Relaxed surfaces of SnBe2GeCs4Te8 (F222)

Miller indices refer to the conventional cell with roughly a = 6.6 Å, b = 14.4 Å, c = 26.8 Å. A slab's termination, or an adsorbate's site, needn't be the most stable one. Unless it was free, the lattice is the bulk crystal's, which may come from another functional.

A (001) slab (2 Be, 4 Cs, 1 Ge, 1 Sn and 8 Te atoms), relaxed in r2SCAN+rVV10 with the first 6 atoms held:
16
Lattice="6.5883 0 0 3.2942 7.1824 0 0 0 26.6301" pbc="T T F"
Te 1.481 1.377 11.49
Te 8.402 5.805 11.49
Cs 4.941 3.591 11.803
Cs 0 0 14.912
Te 3.356 2.292 15.245
Te 6.526 4.89 15.245
Cs 1.647 3.591 8.277
Te 5.091 1.354 8.474
Te 4.791 5.828 8.474
Be 0 0 9.975
Sn 3.294 0 9.997
Ge 1.647 3.591 16.678
Be 4.941 3.591 16.693
Te 6.542 2.313 18.131
Te 3.34 4.87 18.131
Cs 3.294 0 18.374

A (011) slab (4 Be, 8 Cs, 2 Ge, 2 Sn and 16 Te atoms), relaxed in r2SCAN+rVV10 with the first 8 atoms held:
32
Lattice="6.5883 0 0 0 15.1668 0 0 0 27.361" pbc="T T F"
Te 0.062 3.537 12.339
Te 1.481 11.102 12.438
Cs 0 7.437 12.845
Cs 1.647 15.057 12.825
Cs 3.294 4.329 14.516
Cs 4.941 11.875 14.536
Te 4.775 0.663 14.923
Te 3.356 8.228 15.022
Cs 1.768 8.504 8.545
Te 1.407 12.425 8.583
Cs 6.528 1.031 8.652
Te 0.07 4.914 8.727
Te 3.221 2.382 10.03
Te 5.091 9.815 10.001
Ge 4.94 4.244 10.523
Be 1.645 4.25 10.541
Sn 3.266 11.794 10.469
Be 6.563 11.78 10.534
Te 3.239 6.083 11.133
Te 5.07 13.715 11.154
Te 6.534 5.682 16.228
Te 1.776 13.218 16.207
Ge 1.646 7.521 16.838
Be 4.94 7.515 16.82
Be 3.269 15.152 16.827
Sn 6.56 15.138 16.892
Te 6.515 9.384 17.331
Te 1.797 1.95 17.36
Te 3.364 6.852 18.634
Cs 3.233 10.734 18.709
Cs 5.063 3.262 18.816
Te 4.702 14.507 18.778

A (012) slab (6 Be, 12 Cs, 3 Ge, 3 Sn and 24 Te atoms), relaxed in r2SCAN+rVV10 with the first 24 atoms held:
48
Lattice="6.5883 0 0 3.2942 19.6161 0 0 0 32.5713" pbc="T T F"
Te 5.108 7.071 12.724
Te 6.65 1.941 13.081
Cs 8.235 12.957 13.69
Cs 3.294 17.703 13.86
Te 8.069 9.088 14.599
Te 3.232 3.844 14.85
Be 1.647 1.919 15.013
Ge 4.941 1.919 15.013
Te 6.526 19.609 15.176
Te 4.775 14.365 15.427
Cs 6.588 5.75 16.167
Cs 4.941 10.496 16.336
Te 6.65 1.896 16.945
Te 8.402 16.382 17.303
Be 3.294 14.356 17.459
Sn 6.588 14.356 17.459
Te 8.402 12.331 17.615
Te 3.356 7.201 17.972
Cs 4.941 18.217 18.581
Cs 3.294 3.347 18.751
Te 4.775 14.348 19.49
Te 6.526 9.104 19.741
Ge 1.647 7.178 19.904
Be 4.941 7.178 19.904
Te 6.664 16.434 8.262
Cs 6.511 12.729 9.29
Ge 4.937 16.295 10.138
Te 3.255 18.243 10.063
Be 8.224 16.319 10.159
Te 3.206 14.383 10.325
Te 8.015 9.126 10.531
Cs 3.312 0.228 11.255
Cs 1.726 5.449 11.709
Te 6.638 16.167 12.108
Sn 3.283 9.107 12.522
Te 5.085 11.143 12.528
Be 6.574 9.119 12.577
Te 6.527 5.251 19.951
Te 4.835 0.16 20.342
Cs 3.286 10.746 20.739
Cs 8.288 16.105 21.251
Te 3.36 7.125 21.829
Te 1.873 2.159 22.21
Sn 0.045 0.142 22.437
Be 3.336 0.112 22.373
Te 5.107 17.687 22.438
Cs 5.124 3.815 23.277
Te 4.764 0.097 24.388

A (013) slab (6 Be, 12 Cs, 3 Ge, 3 Sn and 24 Te atoms), relaxed in r2SCAN+rVV10 with the first 20 atoms held:
48
Lattice="6.5883 0 0 0 25.352 0 0 0 27.9388" pbc="T T F"
Te 1.481 5.721 11.974
Te 0.062 13.026 12.085
Te 3.356 18.43 12.069
Te 4.775 0.383 12.18
Te 5.108 8.062 13.426
Te 6.526 20.638 13.438
Cs 1.647 2.1 13.613
Cs 3.294 14.799 13.577
Be 0 6.104 13.969
Sn 3.294 6.104 13.969
Ge 1.647 18.78 13.969
Be 4.941 18.78 13.969
Cs 1.647 10.109 14.326
Cs 3.294 22.762 14.362
Te 5.108 4.147 14.513
Te 6.526 16.923 14.501
Te 4.775 11.826 15.759
Te 3.356 19.131 15.87
Te 0.062 24.535 15.854
Te 1.481 6.488 15.964
Te 4.685 25.01 8.192
Te 0.101 12.58 8.261
Te 1.748 2.007 9.697
Te 3.274 14.687 9.703
Cs 6.581 9.211 10.023
Cs 4.987 21.655 10.012
Ge 4.957 12.792 10.127
Sn 6.557 25.348 10.112
Be 3.263 0.028 10.183
Be 1.656 12.817 10.154
Cs 4.936 3.799 10.561
Cs 0.038 16.474 10.573
Te 3.236 10.943 10.697
Te 1.783 23.41 10.769
Te 3.236 1.266 17.242
Te 1.783 14.151 17.17
Cs 4.936 8.41 17.378
Cs 0.038 21.087 17.366
Be 3.263 12.18 17.756
Sn 6.557 12.213 17.827
Be 1.656 24.744 17.785
Ge 4.957 24.769 17.811
Cs 6.581 2.998 17.915
Cs 4.987 15.906 17.927
Te 1.748 10.201 18.242
Te 3.274 22.874 18.236
Te 4.685 12.551 19.746
Te 0.101 24.981 19.678
